Relaxed structures from a DFT study of these cases:
- bis(ethylcyclopentadienyl)ruthenium adsorbed on bare amorphous Al2O3
- the reaction Ru(EtCp)2 → Ru(EtCp)* + EtCp* (Ru(EtCp)2 = bis(ethylcyclopentadienyl)ruthenium) on bare amorphous Al2O3

They can include metastable forms and reference structures, such as a clean host or a free molecule. Learned potentials proposed many of the starting structures, and made any amorphous part.

A slab (Al36C14H24O57Ru), relaxed in r2SCAN+rVV10 with the first 52 atoms held:
132
Lattice="10.3634 0 0 -0.0736 10.699 0 0 0 32.5" pbc="T T F"
H 0.559 4.656 6
H 9.607 0.713 6.198
H 5.632 10.403 6.731
O 0.467 5.129 6.828
O 9.748 10.666 6.761
H 9.216 6.821 7.071
O 5.081 10.394 7.52
H 5.85 3.325 7.611
H 1.074 0.032 7.696
O 8.667 6.339 7.703
O 9.895 2.857 7.856
O 7.309 9.059 7.923
O 7.394 1.112 8.008
O 5.21 2.731 8.013
O 2.407 3.369 8.13
Al 9.449 4.684 8.081
Al 1.776 5.05 8.104
O 2.843 6.349 8.106
Al 8.641 10.293 8.097
O 1.708 0.529 8.281
Al 1.059 2.227 8.485
Al 5.694 1.061 8.626
O 7.882 4.029 8.639
O 9.609 8.793 8.656
Al 8.473 2.212 8.85
Al 5.698 9.097 8.78
Al 8.071 7.672 8.858
O 3.776 9.044 9.201
Al 3.864 3.176 9.336
O 0.419 4.942 9.326
O 9.387 0.712 9.424
Al 3.141 7.388 9.432
O 4.031 1.361 9.509
O 6.329 7.542 9.528
Al 2.936 10.63 9.5
O 5.972 10.427 9.972
Al 6.879 4.149 10.114
O 0.801 2.328 10.245
O 5.134 4.168 10.174
Al 10.305 8.272 10.16
O 1.593 7.613 10.329
O 9.011 7.104 10.36
O 7.605 2.534 10.503
O 2.728 4.054 10.619
Al 0.226 0.58 10.739
O 4.096 6.629 10.674
Al 0.954 4.024 10.782
O 1.936 10.629 10.955
O 7.274 5.504 11.122
Al 5.875 6.843 11.183
O 9.971 9.604 11.252
Al 4.009 4.947 11.604
Al 5.916 10.134 11.687
Al 8.923 6 11.781
Al 8.116 1.911 12.024
O 10.091 4.538 11.999
Al 1.843 7.186 12.055
O 9.81 1.396 12.188
O 6.317 8.409 12.154
O 7.268 0.416 12.477
O 2.442 5.624 12.601
O 5.203 5.966 12.649
O 0.123 7.367 12.571
O 4.412 10.529 12.571
O 4.57 3.514 12.729
Al 2.547 10.363 12.662
O 2.58 8.526 12.917
Al 10.088 9.059 12.923
O 2.386 1.475 13.226
O 7.59 3.03 13.209
Al 0.623 1.377 13.509
O 8.535 5.843 13.528
O 0.793 10.317 13.56
Al 3.536 2.63 13.842
Al 6.001 3.286 13.813
Al 6.91 8.357 13.843
O 8.557 9.089 13.814
Al 9.701 4.392 13.859
Al 7.783 10.693 14.125
Al 4.845 0.032 14.354
O 0.117 2.777 14.403
Al 2.32 5.331 14.358
Al 5.096 6.055 14.369
O 5.032 1.803 14.521
O 6.29 9.879 14.608
O 0.611 5.438 14.697
Al 2.682 8.336 14.728
O 2.931 3.838 14.884
O 3.475 6.66 14.893
O 6.427 7.084 14.864
O 6.058 4.656 14.954
O 3.457 9.857 15.031
Al 7.681 5.673 15.14
O 8.621 1.027 15.182
Al 10.236 6.902 15.309
O 8.66 4.141 15.395
O 1.099 8.069 15.385
Al 9.249 2.536 15.707
H 0.681 0.457 15.973
O 8.758 6.724 16.102
H 1.725 2.961 16.448
H 7.203 2.795 16.786
C 0.866 0.928 16.929
C 1.412 2.236 17.191
H 7.332 10.592 17.238
H 5.236 1.163 17.328
H 9.691 9.362 17.561
C 7.751 2.683 17.715
H 4.951 10.168 17.765
H 0.95 8.862 17.905
H 8.602 4.74 18.027
C 5.49 0.406 18.074
C 0.704 0.225 18.153
C 7.007 0.242 18.194
Ru 9.813 2.061 18.219
C 0.149 9.515 18.269
C 8.409 3.751 18.421
C 7.68 1.527 18.556
C 1.584 2.337 18.599
H 7.177 10.177 18.937
H 5.046 0.715 19.024
H 1.975 3.193 19.126
C 1.145 1.111 19.189
C 8.748 3.251 19.705
H 9.716 8.075 19.66
C 10.092 9.099 19.669
C 8.303 1.891 19.786
H 9.297 9.743 20.052
H 1.128 0.894 20.246
H 0.564 9.142 20.371
H 9.269 3.794 20.48
H 8.438 1.235 20.633

A slab (Al36C14H24O57Ru), relaxed in r2SCAN+rVV10 with the first 52 atoms held:
132
Lattice="10.3634 0 0 -0.0736 10.699 0 0 0 32.5" pbc="T T F"
H 0.559 4.656 6
H 9.607 0.713 6.198
H 5.632 10.403 6.731
O 0.467 5.129 6.828
O 9.748 10.666 6.761
H 9.216 6.821 7.071
O 5.081 10.394 7.52
H 5.85 3.325 7.611
H 1.074 0.032 7.696
O 8.667 6.339 7.703
O 9.895 2.857 7.856
O 7.309 9.059 7.923
O 7.394 1.112 8.008
O 5.21 2.731 8.013
O 2.407 3.369 8.13
Al 9.449 4.684 8.081
Al 1.776 5.05 8.104
O 2.843 6.349 8.106
Al 8.641 10.293 8.097
O 1.708 0.529 8.281
Al 1.059 2.227 8.485
Al 5.694 1.061 8.626
O 7.882 4.029 8.639
O 9.609 8.793 8.656
Al 8.473 2.212 8.85
Al 5.698 9.097 8.78
Al 8.071 7.672 8.858
O 3.776 9.044 9.201
Al 3.864 3.176 9.336
O 0.419 4.942 9.326
O 9.387 0.712 9.424
Al 3.141 7.388 9.432
O 4.031 1.361 9.509
O 6.329 7.542 9.528
Al 2.936 10.63 9.5
O 5.972 10.427 9.972
Al 6.879 4.149 10.114
O 0.801 2.328 10.245
O 5.134 4.168 10.174
Al 10.305 8.272 10.16
O 1.593 7.613 10.329
O 9.011 7.104 10.36
O 7.605 2.534 10.503
O 2.728 4.054 10.619
Al 0.226 0.58 10.739
O 4.096 6.629 10.674
Al 0.954 4.024 10.782
O 1.936 10.629 10.955
O 7.274 5.504 11.122
Al 5.875 6.843 11.183
O 9.971 9.604 11.252
Al 4.009 4.947 11.604
Al 5.904 10.13 11.683
Al 8.926 6.003 11.766
Al 8.112 1.886 12.012
O 10.095 4.566 11.983
Al 1.883 7.188 12.056
O 9.803 1.38 12.185
O 6.287 8.41 12.173
O 7.328 0.344 12.408
O 2.461 5.619 12.617
O 5.216 5.951 12.642
O 0.158 7.339 12.554
O 4.418 10.552 12.593
Al 2.518 10.378 12.672
O 4.505 3.506 12.763
O 2.622 8.521 12.937
Al 10.112 9.012 12.896
O 2.307 1.427 13.335
O 7.504 2.836 13.311
O 8.535 5.848 13.505
O 0.811 10.238 13.539
Al 0.469 1.283 13.647
Al 5.931 3.268 13.847
Al 9.781 4.486 13.847
O 8.587 9.031 13.79
Al 3.456 2.612 13.884
Al 6.915 8.395 13.851
Al 7.931 10.687 14.027
O 0.171 2.899 14.313
Al 4.884 0.044 14.366
Al 2.351 5.334 14.379
Al 5.116 6.073 14.359
O 4.978 1.812 14.572
O 6.406 9.988 14.618
O 0.645 5.514 14.728
Al 2.726 8.336 14.753
O 9.173 0.928 14.866
O 2.901 3.832 14.947
O 6.064 4.673 14.948
O 3.504 6.653 14.903
O 6.439 7.112 14.863
Al 7.698 5.688 15.118
O 3.589 9.791 15.098
O 8.664 4.161 15.354
Al 10.286 6.966 15.377
O 1.16 8.108 15.47
Al 9.269 2.563 15.572
H 7.066 1.605 16.119
O 8.778 6.738 16.095
H 1.064 3.322 16.279
H 1.585 0.582 16.526
H 8.784 9.947 16.649
H 3.611 1.934 17.143
C 7.362 1.67 17.158
H 7.215 9.388 17.173
C 0.699 3.138 17.288
H 3.877 0.2 17.371
C 8.126 9.889 17.52
C 1.812 0.795 17.576
C 3.313 1.061 17.729
H 6.634 3.721 17.657
H 10.089 5.083 17.842
C 7.845 0.575 17.964
C 7.04 2.781 17.998
C 1.029 1.971 18.06
H 1.452 10.598 18.132
Ru 9.195 2.338 18.195
C 0.11 4.12 18.151
H 9.021 8.063 18.176
C 8.792 9.043 18.594
H 3.571 1.249 18.775
H 9.72 9.506 18.941
C 7.833 1.054 19.308
C 7.339 2.398 19.33
C 0.64 2.249 19.403
C 0.085 3.568 19.462
H 8.137 8.9 19.457
H 8.158 0.49 20.168
H 0.743 1.567 20.235
H 7.229 3.018 20.207
H 10.052 4.051 20.343

A slab (Al36C14H24O57Ru), relaxed in r2SCAN+rVV10 with the first 52 atoms held:
132
Lattice="10.3634 0 0 -0.0736 10.699 0 0 0 32.5" pbc="T T F"
H 0.559 4.656 6
H 9.607 0.713 6.198
H 5.632 10.403 6.731
O 0.467 5.129 6.828
O 9.748 10.666 6.761
H 9.216 6.821 7.071
O 5.081 10.394 7.52
H 5.85 3.325 7.611
H 1.074 0.032 7.696
O 8.667 6.339 7.703
O 9.895 2.857 7.856
O 7.309 9.059 7.923
O 7.394 1.112 8.008
O 5.21 2.731 8.013
O 2.407 3.369 8.13
Al 9.449 4.684 8.081
Al 1.776 5.05 8.104
O 2.843 6.349 8.106
Al 8.641 10.293 8.097
O 1.708 0.529 8.281
Al 1.059 2.227 8.485
Al 5.694 1.061 8.626
O 7.882 4.029 8.639
O 9.609 8.793 8.656
Al 8.473 2.212 8.85
Al 5.698 9.097 8.78
Al 8.071 7.672 8.858
O 3.776 9.044 9.201
Al 3.864 3.176 9.336
O 0.419 4.942 9.326
O 9.387 0.712 9.424
Al 3.141 7.388 9.432
O 4.031 1.361 9.509
O 6.329 7.542 9.528
Al 2.936 10.63 9.5
O 5.972 10.427 9.972
Al 6.879 4.149 10.114
O 0.801 2.328 10.245
O 5.134 4.168 10.174
Al 10.305 8.272 10.16
O 1.593 7.613 10.329
O 9.011 7.104 10.36
O 7.605 2.534 10.503
O 2.728 4.054 10.619
Al 0.226 0.58 10.739
O 4.096 6.629 10.674
Al 0.954 4.024 10.782
O 1.936 10.629 10.955
O 7.274 5.504 11.122
Al 5.875 6.843 11.183
O 9.971 9.604 11.252
Al 4.009 4.947 11.604
Al 5.862 10.119 11.678
Al 8.937 6.021 11.76
Al 8.112 1.85 12.012
O 10.119 4.613 11.983
Al 1.892 7.191 12.059
O 9.793 1.379 12.153
O 6.253 8.401 12.156
O 7.282 0.344 12.392
O 0.168 7.337 12.525
O 2.473 5.622 12.624
O 5.215 5.937 12.643
O 4.389 10.555 12.596
O 4.551 3.46 12.743
Al 2.491 10.376 12.683
Al 10.105 8.996 12.89
O 2.618 8.518 12.964
O 2.27 1.437 13.333
O 7.559 2.687 13.525
O 8.531 5.89 13.485
O 0.796 10.23 13.535
Al 0.433 1.283 13.655
O 8.556 8.981 13.734
Al 6.892 8.346 13.823
Al 3.445 2.6 13.862
Al 5.901 3.229 13.908
Al 9.868 4.624 13.871
Al 7.89 10.607 13.995
O 0.043 2.937 14.207
Al 4.871 0.029 14.372
Al 2.381 5.359 14.392
Al 5.117 6.042 14.365
O 4.957 1.793 14.583
O 6.371 9.929 14.579
O 9.161 0.88 14.712
O 0.696 5.606 14.776
Al 2.744 8.348 14.787
O 2.942 3.852 14.9
O 6.084 4.653 14.94
O 3.527 6.667 14.914
O 6.424 7.094 14.867
Al 8.808 2.594 14.999
Al 7.723 5.759 15.12
O 3.574 9.815 15.126
O 8.701 4.279 15.353
Al -0.016 7.008 15.551
O 1.211 8.155 15.574
O 8.77 6.843 16.089
H 0.661 10.404 16.565
H 1.576 2.078 16.752
C 7.661 2.158 17.143
H 7.035 3.036 17.056
H 6.193 0.462 17.157
C 7.216 0.796 17.239
C 9.115 2.144 17.326
H 9.747 3.02 17.364
C 8.286 10.665 17.438
C 0.581 0.28 17.488
C 9.534 0.777 17.484
H 8.272 9.584 17.491
H 2.632 0.938 17.572
C 1.634 1.376 17.59
H 0.635 10.25 18.295
H 1.525 1.954 18.512
Ru 8.178 1.369 19.106
H 9.531 9.094 19.794
H 7.384 3.722 20.642
H 0.646 0.31 20.732
H 5.726 1.591 20.667
C 6.799 1.563 20.777
C 7.675 2.691 20.765
C 9.853 9.144 20.835
C 9.008 2.208 20.931
H 0.405 8.561 20.939
C 7.595 0.39 20.95
C 8.971 0.781 21.047
H 9.904 2.812 20.954
H 7.149 10.077 20.986
C 10.078 10.588 21.267
H 9.085 8.663 21.444
H -0.02 10.612 22.331

A slab (Al36C14H24O57Ru), relaxed in r2SCAN+rVV10 with the first 52 atoms held:
132
Lattice="10.3634 0 0 -0.0736 10.699 0 0 0 32.5" pbc="T T F"
H 0.559 4.656 6
H 9.607 0.713 6.198
H 5.632 10.403 6.731
O 0.467 5.129 6.828
O 9.748 10.666 6.761
H 9.216 6.821 7.071
O 5.081 10.394 7.52
H 5.85 3.325 7.611
H 1.074 0.032 7.696
O 8.667 6.339 7.703
O 9.895 2.857 7.856
O 7.309 9.059 7.923
O 7.394 1.112 8.008
O 5.21 2.731 8.013
O 2.407 3.369 8.13
Al 9.449 4.684 8.081
Al 1.776 5.05 8.104
O 2.843 6.349 8.106
Al 8.641 10.293 8.097
O 1.708 0.529 8.281
Al 1.059 2.227 8.485
Al 5.694 1.061 8.626
O 7.882 4.029 8.639
O 9.609 8.793 8.656
Al 8.473 2.212 8.85
Al 5.698 9.097 8.78
Al 8.071 7.672 8.858
O 3.776 9.044 9.201
Al 3.864 3.176 9.336
O 0.419 4.942 9.326
O 9.387 0.712 9.424
Al 3.141 7.388 9.432
O 4.031 1.361 9.509
O 6.329 7.542 9.528
Al 2.936 10.63 9.5
O 5.972 10.427 9.972
Al 6.879 4.149 10.114
O 0.801 2.328 10.245
O 5.134 4.168 10.174
Al 10.305 8.272 10.16
O 1.593 7.613 10.329
O 9.011 7.104 10.36
O 7.605 2.534 10.503
O 2.728 4.054 10.619
Al 0.226 0.58 10.739
O 4.096 6.629 10.674
Al 0.954 4.024 10.782
O 1.936 10.629 10.955
O 7.274 5.504 11.122
Al 5.875 6.843 11.183
O 9.971 9.604 11.252
Al 4.009 4.947 11.604
Al 5.868 10.112 11.68
Al 8.933 6.028 11.765
Al 8.114 1.824 11.99
O 10.134 4.638 11.972
Al 1.868 7.184 12.055
O 9.788 1.344 12.185
O 6.267 8.396 12.162
O 7.27 0.346 12.423
O 0.143 7.337 12.522
O 2.466 5.624 12.622
O 5.213 5.939 12.644
O 4.393 10.546 12.583
O 4.561 3.461 12.699
Al 2.502 10.363 12.694
Al 10.097 9.003 12.898
O 2.59 8.509 12.955
O 2.287 1.441 13.316
O 7.567 2.74 13.446
O 8.536 5.849 13.497
O 0.784 10.239 13.555
Al 0.486 1.291 13.668
Al 3.47 2.603 13.824
Al 9.904 4.66 13.85
Al 6.895 8.349 13.838
O 8.554 9.004 13.754
Al 5.907 3.25 13.863
Al 7.869 10.614 14.042
O 0.041 2.954 14.12
Al 4.871 0.038 14.366
Al 2.4 5.374 14.39
Al 5.129 6.043 14.366
O 4.984 1.803 14.531
O 6.352 9.918 14.602
Al 8.805 2.64 14.842
O 0.715 5.602 14.794
Al 2.737 8.345 14.777
O 9.033 0.931 14.863
O 2.996 3.871 14.859
O 6.094 4.647 14.919
O 3.542 6.681 14.907
O 6.443 7.083 14.869
O 3.517 9.851 15.049
Al 7.726 5.73 15.142
O 8.693 4.232 15.405
Al 0.012 6.985 15.628
O 1.225 8.14 15.589
O 8.784 6.8 16.096
H 1.526 10.574 16.312
H 2.151 2.549 16.455
C 1.036 0.624 16.849
C 1.335 2.023 16.931
H 4.304 0.63 17.141
H 5.968 1.244 17.267
H 10.063 4.616 17.314
C 10.232 0.381 17.637
C 5.138 0.803 17.825
C 0.354 2.656 17.768
H 9.673 10.125 17.769
H 1.314 4.519 18.022
C 0.296 4.119 18.089
C 9.805 1.628 18.194
H 5.396 10.531 18.199
H 4.511 2.727 18.569
Ru 1.452 1.156 18.914
H 8.96 1.766 18.853
C 4.707 1.724 18.96
H 3.354 9.744 19.281
H 9.02 4.105 19.511
C 10.058 4.437 19.451
H 10.066 5.513 19.637
C 3.489 1.249 19.691
H 5.531 1.828 19.677
C 2.933 10.601 19.784
H 0.252 3.939 20.247
C 2.631 2.06 20.503
C 1.789 10.586 20.639
H 2.738 3.125 20.651
H 1.205 9.718 20.902
C 1.631 1.223 21.086
H 0.842 1.542 21.749

A slab (Al36C14H24O57Ru), relaxed in r2SCAN+rVV10 with the first 52 atoms held:
132
Lattice="10.3634 0 0 -0.0736 10.699 0 0 0 32.5" pbc="T T F"
H 0.559 4.656 6
H 9.607 0.713 6.198
H 5.632 10.403 6.731
O 0.467 5.129 6.828
O 9.748 10.666 6.761
H 9.216 6.821 7.071
O 5.081 10.394 7.52
H 5.85 3.325 7.611
H 1.074 0.032 7.696
O 8.667 6.339 7.703
O 9.895 2.857 7.856
O 7.309 9.059 7.923
O 7.394 1.112 8.008
O 5.21 2.731 8.013
O 2.407 3.369 8.13
Al 9.449 4.684 8.081
Al 1.776 5.05 8.104
O 2.843 6.349 8.106
Al 8.641 10.293 8.097
O 1.708 0.529 8.281
Al 1.059 2.227 8.485
Al 5.694 1.061 8.626
O 7.882 4.029 8.639
O 9.609 8.793 8.656
Al 8.473 2.212 8.85
Al 5.698 9.097 8.78
Al 8.071 7.672 8.858
O 3.776 9.044 9.201
Al 3.864 3.176 9.336
O 0.419 4.942 9.326
O 9.387 0.712 9.424
Al 3.141 7.388 9.432
O 4.031 1.361 9.509
O 6.329 7.542 9.528
Al 2.936 10.63 9.5
O 5.972 10.427 9.972
Al 6.879 4.149 10.114
O 0.801 2.328 10.245
O 5.134 4.168 10.174
Al 10.305 8.272 10.16
O 1.593 7.613 10.329
O 9.011 7.104 10.36
O 7.605 2.534 10.503
O 2.728 4.054 10.619
Al 0.226 0.58 10.739
O 4.096 6.629 10.674
Al 0.954 4.024 10.782
O 1.936 10.629 10.955
O 7.274 5.504 11.122
Al 5.875 6.843 11.183
O 9.971 9.604 11.252
Al 4.009 4.947 11.604
Al 5.885 10.109 11.681
Al 8.948 6.036 11.778
Al 8.091 1.829 11.994
O 10.151 4.62 12.001
Al 1.833 7.175 12.054
O 6.289 8.394 12.149
O 9.774 1.367 12.176
O 7.245 0.37 12.476
O 0.108 7.342 12.496
O 2.46 5.628 12.627
O 5.21 5.946 12.647
O 4.394 10.534 12.556
O 4.583 3.476 12.693
Al 2.521 10.353 12.685
O 2.544 8.516 12.937
Al 10.095 9.016 12.932
O 2.343 1.486 13.216
O 7.578 2.8 13.411
Al 0.592 1.374 13.514
O 8.525 5.83 13.498
O 0.77 10.315 13.55
Al 3.504 2.623 13.809
Al 6.911 8.343 13.826
O 8.543 9.063 13.776
Al 5.924 3.275 13.854
Al 9.895 4.657 13.89
Al 7.793 10.631 14.137
O 0.002 2.886 14.178
Al 4.846 0.037 14.336
Al 2.394 5.383 14.398
Al 5.129 6.061 14.366
O 4.999 1.804 14.519
O 6.278 9.863 14.598
O 2.973 3.858 14.846
O 0.718 5.571 14.835
Al 2.681 8.367 14.758
Al 8.729 2.636 14.855
O 6.08 4.655 14.936
O 3.536 6.705 14.9
O 6.45 7.086 14.866
O 3.431 9.909 14.982
Al 7.742 5.754 15.147
O 8.681 0.976 15.179
O 8.696 4.235 15.424
O 1.159 8.141 15.514
Al 0.095 6.872 15.898
O 8.784 6.801 16.105
H 1.115 2.644 16.326
H 3.458 2.366 17.056
H 2.535 0.913 17.425
C 1.353 2.725 17.393
H 3.589 4.66 17.571
C 2.646 1.971 17.669
C 1.409 4.186 17.703
C 2.581 5.01 17.726
H 0.518 2.273 17.938
H 9.609 4.736 17.912
C 0.283 5.033 17.931
C 0.757 6.403 18.047
C 2.201 6.362 17.959
H 2.856 7.218 17.996
H 0.158 7.258 18.342
H 2.938 2.059 18.719
Ru 1.567 5.176 19.657
H 9.418 2.918 19.773
H 1.234 1.828 20.499
H 9.176 1.371 20.596
C 9.528 2.395 20.724
H 3.395 3.406 21.067
C 0.617 2.415 21.185
C 2.597 4.112 21.243
C 1.202 3.788 21.301
H 8.874 2.882 21.45
C 0.499 5.012 21.544
C 2.752 5.515 21.462
H 3.685 6.057 21.47
H 9.793 5.119 21.635
C 1.453 6.073 21.642
H 1.228 7.113 21.818
H 0.694 1.921 22.161

A slab (Al36C14H24O57Ru), relaxed in r2SCAN+rVV10 with the first 52 atoms held:
132
Lattice="10.3634 0 0 -0.0736 10.699 0 0 0 32.5" pbc="T T F"
H 0.559 4.656 6
H 9.607 0.713 6.198
H 5.632 10.403 6.731
O 0.467 5.129 6.828
O 9.748 10.666 6.761
H 9.216 6.821 7.071
O 5.081 10.394 7.52
H 5.85 3.325 7.611
H 1.074 0.032 7.696
O 8.667 6.339 7.703
O 9.895 2.857 7.856
O 7.309 9.059 7.923
O 7.394 1.112 8.008
O 5.21 2.731 8.013
O 2.407 3.369 8.13
Al 9.449 4.684 8.081
Al 1.776 5.05 8.104
O 2.843 6.349 8.106
Al 8.641 10.293 8.097
O 1.708 0.529 8.281
Al 1.059 2.227 8.485
Al 5.694 1.061 8.626
O 7.882 4.029 8.639
O 9.609 8.793 8.656
Al 8.473 2.212 8.85
Al 5.698 9.097 8.78
Al 8.071 7.672 8.858
O 3.776 9.044 9.201
Al 3.864 3.176 9.336
O 0.419 4.942 9.326
O 9.387 0.712 9.424
Al 3.141 7.388 9.432
O 4.031 1.361 9.509
O 6.329 7.542 9.528
Al 2.936 10.63 9.5
O 5.972 10.427 9.972
Al 6.879 4.149 10.114
O 0.801 2.328 10.245
O 5.134 4.168 10.174
Al 10.305 8.272 10.16
O 1.593 7.613 10.329
O 9.011 7.104 10.36
O 7.605 2.534 10.503
O 2.728 4.054 10.619
Al 0.226 0.58 10.739
O 4.096 6.629 10.674
Al 0.954 4.024 10.782
O 1.936 10.629 10.955
O 7.274 5.504 11.122
Al 5.875 6.843 11.183
O 9.971 9.604 11.252
Al 4.009 4.947 11.604
Al 5.9 10.128 11.682
Al 8.928 6.005 11.77
Al 8.113 1.888 12.012
O 10.099 4.569 11.986
Al 1.881 7.186 12.057
O 9.802 1.38 12.182
O 6.284 8.409 12.175
O 7.321 0.348 12.404
O 0.154 7.337 12.548
O 2.461 5.618 12.62
O 5.216 5.948 12.642
O 4.416 10.549 12.594
Al 2.516 10.374 12.674
O 4.503 3.504 12.759
O 2.619 8.517 12.943
Al 10.109 9.008 12.895
O 2.305 1.424 13.337
O 7.509 2.837 13.316
O 8.535 5.841 13.51
O 0.809 10.234 13.54
Al 0.466 1.28 13.645
Al 5.93 3.27 13.838
O 8.583 9.03 13.785
Al 3.455 2.611 13.882
Al 9.787 4.494 13.852
Al 6.914 8.391 13.853
Al 7.925 10.684 14.017
O 0.171 2.9 14.309
Al 4.887 0.042 14.367
Al 2.354 5.334 14.381
Al 5.12 6.068 14.36
O 4.98 1.812 14.566
O 6.407 9.984 14.62
O 0.649 5.521 14.739
O 9.167 0.927 14.847
Al 2.731 8.334 14.76
O 2.902 3.83 14.946
O 6.068 4.667 14.945
O 3.509 6.65 14.905
O 6.442 7.106 14.864
Al 7.702 5.688 15.127
O 3.59 9.792 15.1
O 8.676 4.166 15.372
Al 10.298 6.964 15.42
O 1.173 8.105 15.496
Al 9.263 2.558 15.554
H 6.972 1.925 16.118
O 8.776 6.743 16.109
H 1.048 3.331 16.302
H 1.755 0.629 16.431
H 8.156 10.328 16.908
C 7.344 1.69 17.108
H 3.687 2.071 17.117
H 4.056 0.35 17.323
C 0.69 3.084 17.3
C 7.92 0.444 17.54
C 1.955 0.811 17.491
C 3.432 1.17 17.68
H 9.956 4.935 17.935
C 1.091 1.908 18.019
H 1.655 10.572 18.003
Ru 9.23 2.127 18.151
C 0.029 3.982 18.204
C 7.067 2.482 18.262
H 6.616 3.462 18.256
H 8.753 8.507 18.315
H 10.152 9.523 18.645
H 3.657 1.35 18.735
C 8.008 0.466 18.957
C 9.293 9.033 19.105
C 7.488 1.731 19.395
C 0.672 2.09 19.369
C 0.029 3.366 19.486
H 9.663 8.283 19.806
C 8.409 10.044 19.827
H 0.812 1.374 20.166
H 7.521 9.537 20.223
H 7.439 2.061 20.423
H 9.956 3.777 20.385
H 8.928 10.462 20.696

A slab (Al36C14H24O57Ru), relaxed in r2SCAN+rVV10 with the first 52 atoms held:
132
Lattice="10.3634 0 0 -0.0736 10.699 0 0 0 32.5" pbc="T T F"
H 0.559 4.656 6
H 9.607 0.713 6.198
H 5.632 10.403 6.731
O 0.467 5.129 6.828
O 9.748 10.666 6.761
H 9.216 6.821 7.071
O 5.081 10.394 7.52
H 5.85 3.325 7.611
H 1.074 0.032 7.696
O 8.667 6.339 7.703
O 9.895 2.857 7.856
O 7.309 9.059 7.923
O 7.394 1.112 8.008
O 5.21 2.731 8.013
O 2.407 3.369 8.13
Al 9.449 4.684 8.081
Al 1.776 5.05 8.104
O 2.843 6.349 8.106
Al 8.641 10.293 8.097
O 1.708 0.529 8.281
Al 1.059 2.227 8.485
Al 5.694 1.061 8.626
O 7.882 4.029 8.639
O 9.609 8.793 8.656
Al 8.473 2.212 8.85
Al 5.698 9.097 8.78
Al 8.071 7.672 8.858
O 3.776 9.044 9.201
Al 3.864 3.176 9.336
O 0.419 4.942 9.326
O 9.387 0.712 9.424
Al 3.141 7.388 9.432
O 4.031 1.361 9.509
O 6.329 7.542 9.528
Al 2.936 10.63 9.5
O 5.972 10.427 9.972
Al 6.879 4.149 10.114
O 0.801 2.328 10.245
O 5.134 4.168 10.174
Al 10.305 8.272 10.16
O 1.593 7.613 10.329
O 9.011 7.104 10.36
O 7.605 2.534 10.503
O 2.728 4.054 10.619
Al 0.226 0.58 10.739
O 4.096 6.629 10.674
Al 0.954 4.024 10.782
O 1.936 10.629 10.955
O 7.274 5.504 11.122
Al 5.875 6.843 11.183
O 9.971 9.604 11.252
Al 4.009 4.947 11.604
Al 5.846 10.142 11.681
Al 8.954 6.022 11.766
Al 8.113 1.878 12.036
O 10.125 4.59 11.982
Al 1.855 7.186 12.053
O 9.787 1.377 12.167
O 6.225 8.415 12.153
O 7.257 0.375 12.42
O 0.114 7.313 12.48
O 2.476 5.626 12.59
O 5.215 5.941 12.646
O 4.361 10.546 12.6
O 4.542 3.462 12.733
Al 2.456 10.368 12.701
Al 10.075 8.975 12.89
O 2.562 8.497 12.99
O 2.221 1.434 13.356
O 7.573 2.74 13.541
O 8.518 5.777 13.493
O 0.768 10.203 13.549
Al 0.372 1.259 13.707
O 8.52 8.963 13.729
Al 3.422 2.593 13.836
Al 9.876 4.569 13.849
Al 6.846 8.373 13.817
Al 5.892 3.213 13.897
Al 7.884 10.607 14.013
O 10.318 2.912 14.287
Al 2.384 5.367 14.339
Al 4.844 0.025 14.379
Al 5.107 6.048 14.36
O 4.923 1.791 14.555
O 6.351 9.939 14.595
O 0.694 5.627 14.664
O 9.173 0.835 14.755
Al 2.704 8.344 14.816
O 2.939 3.866 14.868
O 6.084 4.653 14.919
O 3.521 6.661 14.912
O 6.443 7.087 14.854
Al 7.67 5.712 15.064
O 3.538 9.813 15.112
Al 8.702 2.542 15.178
O 8.746 4.311 15.527
O 1.233 8.086 15.697
Al 0.096 6.856 15.78
H 6.647 1.589 16.057
O 8.77 6.683 16.17
H 1.446 2.797 16.264
C 7.447 1.974 16.709
H 8.481 0.02 17.207
H 2.103 5.46 17.217
C 1.334 2.574 17.326
H 3.011 1.207 17.364
H 0.589 1.777 17.437
H 6.335 3.83 17.373
Ru 9.584 5.08 17.35
C 8.022 0.928 17.574
H 3.449 2.881 17.704
C 6.922 2.966 17.656
C 1.275 5.154 17.844
C 2.688 2.117 17.874
C 0.822 3.793 18.016
C 0.539 6.008 18.747
C 7.901 1.291 18.886
H 2.639 1.909 18.945
C 7.207 2.559 18.929
H 0.667 7.075 18.86
C 10.165 3.834 19
H 9.942 10.162 19.137
H 8.427 9.263 19.197
H 9.574 2.982 19.293
C 9.97 5.191 19.438
H 6.962 3.097 19.838
C 9.064 9.955 19.754
C 8.389 0.541 20.087
H 9.241 5.529 20.159
H 7.534 0.311 20.734
H 9.036 1.189 20.693
H 9.399 9.452 20.662
